Relaxed structures from a DFT study of the fcc Cu(111) / hcp Ru(0001) junction

They can include metastable forms and reference structures, such as a clean host or a free molecule. Learned potentials proposed many of the starting structures, and made any amorphous part.

The stack (Cu65Ru60), relaxed in r2SCAN under constraints:
125
Lattice="9.2419 0 0 -4.621 8.0038 0 0 0 33" pbc="T T F"
Cu 5.332 0.205 6.5
Cu 2.844 0.821 6.5
Cu 0.355 1.437 6.5
Cu 7.109 2.052 6.5
Cu 4.621 2.668 6.5
Cu 2.133 3.284 6.5
Cu -0.355 3.899 6.5
Cu 6.398 4.515 6.5
Cu 3.91 5.131 6.5
Cu 1.422 5.746 6.5
Cu -1.066 6.362 6.5
Cu -3.555 6.978 6.5
Cu 3.199 7.593 6.5
Cu 1.422 0.41 8.544
Cu 8.176 1.026 8.544
Cu 5.687 1.642 8.544
Cu 3.199 2.257 8.544
Cu 0.711 2.873 8.544
Cu -1.777 3.489 8.544
Cu 4.976 4.104 8.544
Cu 2.488 4.72 8.544
Cu 0 5.336 8.544
Cu -2.488 5.952 8.544
Cu 4.266 6.567 8.544
Cu 1.777 7.183 8.544
Cu -0.711 7.799 8.544
Cu 0.004 0.003 10.573
Cu 6.755 0.602 10.572
Cu 4.268 1.235 10.587
Cu 1.781 1.845 10.582
Cu -0.727 2.448 10.575
Cu 6.031 3.086 10.58
Cu 3.545 3.7 10.603
Cu 1.052 4.295 10.589
Cu -1.443 4.917 10.57
Cu 5.322 5.536 10.592
Cu 2.835 6.141 10.588
Cu 0.356 6.752 10.572
Cu -2.117 7.394 10.576
Cu 5.341 0.165 12.584
Cu 2.863 0.833 12.632
Cu 0.366 1.456 12.616
Cu 7.042 2.051 12.609
Cu 4.604 2.694 12.647
Cu -0.416 3.862 12.603
Cu 1.402 5.703 12.64
Cu -1.061 6.319 12.62
Cu -3.522 7.005 12.587
Cu 3.216 7.564 12.603
Cu 2.125 3.293 12.658
Cu 6.389 4.513 12.652
Cu 3.916 5.155 12.676
Cu 8.135 1.053 14.542
Cu 1.774 7.132 14.621
Cu -0.726 7.742 14.636
Cu 1.426 0.473 14.704
Ru 5.587 1.569 14.782
Ru 3.184 2.252 14.849
Ru 0.653 2.937 14.819
Cu -1.909 3.441 14.779
Cu 4.972 4.109 14.77
Cu 2.586 4.757 14.77
Ru -0.02 5.22 14.818
Ru -2.518 5.995 14.776
Ru 4.365 6.661 14.825
Ru 1.662 2.097 16.941
Ru -0.816 6.304 16.88
Ru 8.549 0.844 16.976
Ru 3.879 0.874 16.953
Ru 6.266 2.144 17.009
Cu -0.71 3.544 16.979
Cu 3.879 3.571 16.959
Cu 6.194 4.79 16.965
Cu 1.49 4.859 16.964
Cu -3.099 7.439 16.962
Cu 1.55 7.513 16.964
Ru 3.793 6.174 17.06
Ru 2.351 0.811 19.134
Ru 6.984 0.828 19.102
Ru 0.047 2.176 19.111
Ru 4.663 2.174 19.08
Ru 2.335 3.495 19.09
Ru 6.971 3.522 19.141
Ru 4.672 4.837 19.116
Ru 0.017 4.871 19.125
Ru -2.267 6.16 19.138
Ru 2.307 6.158 19.141
Ru 0.036 7.492 19.129
Ru 4.659 7.508 19.113
Ru 3.895 0.842 21.243
Ru 8.517 0.836 21.241
Ru 1.581 2.171 21.241
Ru 6.2 2.171 21.247
Ru -0.727 3.499 21.232
Ru 3.887 3.501 21.206
Ru 1.572 4.831 21.242
Ru 3.888 6.17 21.248
Ru -3.05 7.501 21.231
Ru 1.579 7.511 21.232
Ru 6.191 4.834 21.263
Ru -0.734 6.172 21.252
Ru 2.346 0.835 23.38
Ru 6.967 0.835 23.38
Ru 0.035 2.169 23.38
Ru 4.656 2.169 23.38
Ru 2.346 3.503 23.38
Ru 6.967 3.503 23.38
Ru 0.035 4.837 23.38
Ru 4.656 4.837 23.38
Ru -2.275 6.171 23.38
Ru 2.346 6.171 23.38
Ru 0.035 7.505 23.38
Ru 4.656 7.505 23.38
Ru 3.886 0.835 25.526
Ru 8.507 0.835 25.526
Ru 1.576 2.169 25.526
Ru 6.197 2.169 25.526
Ru -0.735 3.503 25.526
Ru 3.886 3.503 25.526
Ru 1.576 4.837 25.526
Ru 6.197 4.837 25.526
Ru -0.735 6.171 25.526
Ru 3.886 6.171 25.526
Ru -3.045 7.505 25.526
Ru 1.576 7.505 25.526

The stack (Cu65Ru60), relaxed in r2SCAN under constraints:
125
Lattice="9.2419 0 0 -4.621 8.0038 0 0 0 33" pbc="T T F"
Cu 5.332 0.205 6.5
Cu 2.844 0.821 6.5
Cu 0.355 1.437 6.5
Cu 7.109 2.052 6.5
Cu 4.621 2.668 6.5
Cu 2.133 3.284 6.5
Cu -0.355 3.899 6.5
Cu 6.398 4.515 6.5
Cu 3.91 5.131 6.5
Cu 1.422 5.746 6.5
Cu -1.066 6.362 6.5
Cu -3.555 6.978 6.5
Cu 3.199 7.593 6.5
Cu 1.422 0.41 8.544
Cu 8.176 1.026 8.544
Cu 5.687 1.642 8.544
Cu 3.199 2.257 8.544
Cu 0.711 2.873 8.544
Cu -1.777 3.489 8.544
Cu 4.976 4.104 8.544
Cu 2.488 4.72 8.544
Cu 0 5.336 8.544
Cu -2.488 5.952 8.544
Cu 4.266 6.567 8.544
Cu 1.777 7.183 8.544
Cu -0.711 7.799 8.544
Cu 9.237 0.003 10.574
Cu 6.741 0.622 10.583
Cu 4.254 1.221 10.592
Cu 1.775 1.84 10.583
Cu -0.72 2.46 10.579
Cu 6.038 3.076 10.585
Cu 3.559 3.671 10.584
Cu 1.086 4.3 10.582
Cu -1.417 4.922 10.574
Cu 5.326 5.533 10.574
Cu 2.842 6.152 10.572
Cu 0.357 6.763 10.581
Cu -2.144 7.377 10.594
Cu 5.304 0.202 12.636
Cu 2.817 0.799 12.643
Cu 0.349 1.451 12.611
Cu 7.109 2.072 12.647
Cu -0.316 3.91 12.601
Cu 6.421 4.532 12.604
Cu 3.897 5.1 12.59
Cu 1.445 5.734 12.628
Cu -1.063 6.361 12.62
Cu -3.615 6.968 12.632
Cu 3.195 7.608 12.596
Cu 4.643 2.634 12.651
Cu 2.165 3.24 12.664
Cu 4.987 4.137 14.597
Cu -2.531 6.015 14.637
Cu 1.339 0.397 14.665
Cu 8.211 1.034 14.691
Cu 2.49 4.631 14.744
Cu 0.033 5.453 14.689
Ru 1.773 7.238 14.731
Cu -0.812 7.769 14.735
Ru 0.686 2.897 14.821
Ru -1.726 3.579 14.785
Ru 4.105 6.517 14.812
Ru 5.737 1.615 14.902
Ru 3.273 2.183 14.877
Ru -0.085 4.247 16.943
Cu 4.535 4.326 16.934
Cu 2.279 5.738 16.92
Cu 0.023 6.94 16.893
Ru 2.337 0.328 17.001
Cu 6.912 0.314 16.971
Ru 0.031 1.632 17.039
Ru 6.882 2.869 17.003
Ru 2.226 2.997 16.971
Cu -2.321 5.575 16.963
Ru 4.729 7.005 16.987
Cu 4.562 1.643 17.071
Ru 0.772 0.32 19.133
Ru 7.681 1.629 19.118
Ru 3.068 1.665 19.129
Ru 0.732 2.997 19.124
Ru 5.36 2.994 19.145
Ru -1.573 4.329 19.117
Ru 3.052 4.33 19.11
Ru 5.366 5.638 19.114
Ru 0.749 5.659 19.11
Ru -1.537 6.979 19.099
Ru 3.066 6.985 19.118
Ru 5.375 0.296 19.159
Ru 6.914 0.315 21.239
Ru 4.603 1.654 21.234
Ru 2.29 2.994 21.246
Ru -0.024 4.327 21.242
Ru -2.331 5.657 21.233
Ru 2.29 5.658 21.245
Ru -0.021 6.986 21.246
Ru 4.602 6.989 21.243
Ru 2.295 0.319 21.261
Ru -0.019 1.652 21.264
Ru 6.911 2.996 21.257
Ru 4.596 4.325 21.259
Ru 0.749 0.322 23.386
Ru 5.37 0.322 23.386
Ru 3.059 1.656 23.386
Ru 7.68 1.656 23.386
Ru 0.749 2.99 23.386
Ru 5.37 2.99 23.386
Ru -1.562 4.324 23.386
Ru 3.059 4.324 23.386
Ru 0.749 5.658 23.386
Ru 5.37 5.658 23.386
Ru -1.562 6.992 23.386
Ru 3.059 6.992 23.386
Ru 2.289 0.322 25.532
Ru 6.91 0.322 25.532
Ru -0.022 1.656 25.532
Ru 4.599 1.656 25.532
Ru 2.289 2.99 25.532
Ru 6.91 2.99 25.532
Ru -0.022 4.324 25.532
Ru 4.599 4.324 25.532
Ru -2.332 5.658 25.532
Ru 2.289 5.658 25.532
Ru -0.022 6.992 25.532
Ru 4.599 6.992 25.532

The stack (Cu65Ru60), relaxed in r2SCAN under constraints:
125
Lattice="9.2419 0 0 -4.621 8.0038 0 0 0 33" pbc="T T F"
Cu 5.332 0.205 6.5
Cu 2.844 0.821 6.5
Cu 0.355 1.437 6.5
Cu 7.109 2.052 6.5
Cu 4.621 2.668 6.5
Cu 2.133 3.284 6.5
Cu -0.355 3.899 6.5
Cu 6.398 4.515 6.5
Cu 3.91 5.131 6.5
Cu 1.422 5.746 6.5
Cu -1.066 6.362 6.5
Cu -3.555 6.978 6.5
Cu 3.199 7.593 6.5
Cu 1.422 0.41 8.544
Cu 8.176 1.026 8.544
Cu 5.687 1.642 8.544
Cu 3.199 2.257 8.544
Cu 0.711 2.873 8.544
Cu -1.777 3.489 8.544
Cu 4.976 4.104 8.544
Cu 2.488 4.72 8.544
Cu 0 5.336 8.544
Cu -2.488 5.952 8.544
Cu 4.266 6.567 8.544
Cu 1.777 7.183 8.544
Cu -0.711 7.799 8.544
Cu 0.007 0.001 10.579
Cu 6.746 0.605 10.572
Cu 4.267 1.218 10.578
Cu 1.798 1.844 10.576
Cu -0.718 2.455 10.573
Cu 6.031 3.082 10.568
Cu 3.554 3.701 10.592
Cu 1.063 4.304 10.594
Cu -1.438 4.912 10.574
Cu 5.307 5.549 10.584
Cu 2.83 6.154 10.599
Cu 0.351 6.745 10.583
Cu -2.136 7.378 10.586
Cu 5.309 0.146 12.602
Cu 2.854 0.78 12.635
Cu 0.39 1.472 12.589
Cu 7.064 2.052 12.585
Cu 4.615 2.66 12.617
Cu 2.146 3.291 12.64
Cu -0.386 3.895 12.604
Cu 6.342 4.551 12.611
Cu -1.078 6.317 12.623
Cu -3.569 6.976 12.648
Cu 3.237 7.604 12.615
Cu 3.87 5.146 12.669
Cu 1.411 5.73 12.694
Cu 0.701 3.006 14.648
Cu -1.876 3.533 14.585
Cu 1.411 0.454 14.669
Ru 8.24 1.136 14.716
Cu 4.892 4.09 14.684
Ru 5.629 1.566 14.758
Ru 3.198 2.218 14.772
Cu 2.499 4.726 14.804
Cu 0.004 5.249 14.777
Ru -2.477 5.967 14.827
Cu 4.344 6.566 14.766
Ru 1.902 7.238 14.765
Ru -0.648 7.64 14.873
Ru 3.297 0.838 16.938
Ru 1.006 1.973 16.913
Cu 3.386 3.506 16.944
Cu 1.059 4.704 16.924
Cu 3.211 6.055 16.911
Ru 7.951 0.695 17.043
Ru -1.273 3.403 16.985
Ru 5.736 4.796 16.953
Cu -1.172 6.099 16.999
Ru -3.589 7.369 16.984
Cu 0.946 7.411 17.034
Cu 5.642 2.14 17.078
Ru 1.81 0.724 19.067
Ru -0.504 2.079 19.065
Ru 4.108 2.056 19.135
Ru 1.815 3.406 19.106
Ru 6.429 3.424 19.1
Ru -0.486 4.741 19.117
Ru 4.109 4.737 19.103
Ru -2.813 6.07 19.113
Ru 4.105 7.37 19.105
Ru 6.412 0.712 19.155
Ru 1.793 6.054 19.161
Ru -0.5 7.407 19.172
Ru 7.975 0.733 21.241
Ru 1.031 2.06 21.22
Ru 5.662 2.074 21.24
Ru -1.273 3.394 21.25
Ru 3.347 3.398 21.227
Ru 1.036 4.723 21.24
Ru 5.651 4.731 21.249
Ru -1.282 6.062 21.234
Ru 3.349 6.061 21.237
Ru -3.59 7.401 21.246
Ru 3.339 0.729 21.256
Ru 1.035 7.397 21.26
Ru 1.801 0.727 23.381
Ru 6.422 0.727 23.381
Ru -0.51 2.061 23.381
Ru 4.111 2.061 23.381
Ru 1.801 3.395 23.381
Ru 6.422 3.395 23.381
Ru -0.51 4.729 23.381
Ru 4.111 4.729 23.381
Ru -2.82 6.063 23.381
Ru 1.801 6.063 23.381
Ru -0.51 7.397 23.381
Ru 4.111 7.397 23.381
Ru 3.341 0.727 25.527
Ru 7.962 0.727 25.527
Ru 1.031 2.061 25.527
Ru 5.651 2.061 25.527
Ru -1.28 3.395 25.527
Ru 3.341 3.395 25.527
Ru 1.031 4.729 25.527
Ru 5.651 4.729 25.527
Ru -1.28 6.063 25.527
Ru 3.341 6.063 25.527
Ru -3.59 7.397 25.527
Ru 1.031 7.397 25.527

The stack (Cu65Ru60, net moment 3.2 μB), relaxed in r2SCAN under constraints:
125
Lattice="9.2419 0 0 -4.621 8.0038 0 0 0 33" pbc="T T F"
Cu 5.332 0.205 6.5
Cu 2.844 0.821 6.5
Cu 0.355 1.437 6.5
Cu 7.109 2.052 6.5
Cu 4.621 2.668 6.5
Cu 2.133 3.284 6.5
Cu -0.355 3.899 6.5
Cu 6.398 4.515 6.5
Cu 3.91 5.131 6.5
Cu 1.422 5.746 6.5
Cu -1.066 6.362 6.5
Cu -3.555 6.978 6.5
Cu 3.199 7.593 6.5
Cu 1.422 0.41 8.544
Cu 8.176 1.026 8.544
Cu 5.687 1.642 8.544
Cu 3.199 2.257 8.544
Cu 0.711 2.873 8.544
Cu -1.777 3.489 8.544
Cu 4.976 4.104 8.544
Cu 2.488 4.72 8.544
Cu 0 5.336 8.544
Cu -2.488 5.952 8.544
Cu 4.266 6.567 8.544
Cu 1.777 7.183 8.544
Cu -0.711 7.799 8.544
Cu 6.747 0.604 10.571
Cu 4.268 1.217 10.579
Cu 1.8 1.842 10.575
Cu -0.715 2.454 10.57
Cu 6.031 3.08 10.57
Cu 3.556 3.697 10.592
Cu 1.064 4.303 10.59
Cu -1.437 4.911 10.573
Cu 5.308 5.547 10.584
Cu 2.831 6.151 10.598
Cu 0.352 6.747 10.584
Cu -2.136 7.376 10.585
Cu -4.614 8.002 10.579
Cu 5.314 0.152 12.608
Cu 2.858 0.777 12.634
Cu 0.395 1.467 12.585
Cu 7.073 2.051 12.579
Cu 4.614 2.656 12.622
Cu 2.145 3.29 12.636
Cu -0.382 3.894 12.6
Cu 6.343 4.547 12.612
Cu -1.076 6.316 12.621
Cu -3.567 6.971 12.65
Cu 3.235 7.597 12.612
Cu 3.873 5.141 12.669
Cu 1.411 5.727 12.688
Cu 0.696 2.998 14.647
Cu -1.867 3.528 14.58
Cu 1.411 0.443 14.669
Ru 8.242 1.121 14.705
Cu 4.894 4.08 14.687
Ru 5.655 1.568 14.769
Ru 3.182 2.213 14.774
Cu 2.502 4.719 14.802
Cu 0.008 5.246 14.774
Ru -2.472 5.958 14.827
Cu 4.348 6.554 14.768
Ru 1.904 7.221 14.769
Ru -0.648 7.641 14.865
Ru 3.298 0.84 16.939
Ru 1.009 1.977 16.916
Cu 3.391 3.505 16.943
Cu 1.061 4.708 16.922
Cu 3.215 6.053 16.916
Ru 7.953 0.697 17.043
Ru -1.274 3.403 16.981
Ru 5.738 4.799 16.953
Cu -1.168 6.101 16.998
Ru -3.588 7.37 16.985
Cu 0.949 7.421 17.034
Cu 5.638 2.142 17.087
Ru 1.811 0.725 19.067
Ru -0.504 2.08 19.064
Ru 4.107 2.057 19.136
Ru 1.816 3.408 19.103
Ru 6.43 3.425 19.101
Ru -0.485 4.742 19.115
Ru 4.11 4.737 19.105
Ru -2.811 6.071 19.113
Ru 4.106 7.372 19.105
Ru 6.414 0.714 19.157
Ru 1.793 6.055 19.159
Ru -0.499 7.408 19.171
Ru 7.975 0.734 21.242
Ru 1.031 2.06 21.221
Ru 5.662 2.074 21.24
Ru -1.273 3.395 21.249
Ru 3.347 3.399 21.228
Ru 1.036 4.723 21.239
Ru 5.652 4.731 21.249
Ru -1.281 6.062 21.234
Ru 3.349 6.062 21.237
Ru -3.59 7.401 21.246
Ru 3.339 0.729 21.255
Ru 1.035 7.398 21.259
Ru 1.801 0.727 23.381
Ru 6.422 0.727 23.381
Ru -0.51 2.061 23.381
Ru 4.111 2.061 23.381
Ru 1.801 3.395 23.381
Ru 6.422 3.395 23.381
Ru -0.51 4.729 23.381
Ru 4.111 4.729 23.381
Ru -2.82 6.063 23.381
Ru 1.801 6.063 23.381
Ru -0.51 7.397 23.381
Ru 4.111 7.397 23.381
Ru 3.341 0.727 25.527
Ru 7.962 0.727 25.527
Ru 1.031 2.061 25.527
Ru 5.651 2.061 25.527
Ru -1.28 3.395 25.527
Ru 3.341 3.395 25.527
Ru 1.031 4.729 25.527
Ru 5.651 4.729 25.527
Ru -1.28 6.063 25.527
Ru 3.341 6.063 25.527
Ru -3.59 7.397 25.527
Ru 1.031 7.397 25.527

One of the parted halves (Ru60), relaxed in r2SCAN with the first 24 atoms held:
60
Lattice="9.2419 0 0 -4.621 8.0038 0 0 0 33" pbc="T T F"
Ru 0.749 0.322 23.386
Ru 5.37 0.322 23.386
Ru 3.059 1.656 23.386
Ru 7.68 1.656 23.386
Ru 0.749 2.99 23.386
Ru 5.37 2.99 23.386
Ru -1.562 4.324 23.386
Ru 3.059 4.324 23.386
Ru 0.749 5.658 23.386
Ru 5.37 5.658 23.386
Ru -1.562 6.992 23.386
Ru 3.059 6.992 23.386
Ru 2.289 0.322 25.532
Ru 6.91 0.322 25.532
Ru -0.022 1.656 25.532
Ru 4.599 1.656 25.532
Ru 2.289 2.99 25.532
Ru 6.91 2.99 25.532
Ru -0.022 4.324 25.532
Ru 4.599 4.324 25.532
Ru -2.332 5.658 25.532
Ru 2.289 5.658 25.532
Ru -0.022 6.992 25.532
Ru 4.599 6.992 25.532
Ru 2.292 0.322 17.008
Ru 6.914 0.322 17.007
Ru -0.019 1.655 17.007
Ru 4.602 1.656 17.007
Ru 2.292 2.99 17.007
Ru 6.913 2.99 17.008
Ru -0.019 4.324 17.008
Ru 4.602 4.323 17.007
Ru -2.329 5.657 17.007
Ru 2.292 5.658 17.008
Ru -0.019 6.991 17.007
Ru 4.602 6.992 17.008
Ru 0.75 0.322 19.079
Ru 5.371 0.322 19.079
Ru 3.06 1.656 19.079
Ru 7.682 1.656 19.079
Ru 0.75 2.99 19.08
Ru 5.371 2.99 19.079
Ru -1.561 4.324 19.079
Ru 3.06 4.324 19.08
Ru 0.75 5.658 19.079
Ru 5.371 5.657 19.08
Ru -1.561 6.991 19.079
Ru 3.06 6.992 19.079
Ru 2.295 0.322 21.241
Ru 6.916 0.322 21.24
Ru -0.015 1.656 21.241
Ru 4.605 1.656 21.241
Ru 2.295 2.99 21.241
Ru 6.916 2.99 21.241
Ru -0.015 4.324 21.241
Ru 4.605 4.324 21.241
Ru -2.326 5.658 21.241
Ru 2.295 5.658 21.241
Ru -0.016 6.992 21.24
Ru 4.606 6.992 21.241
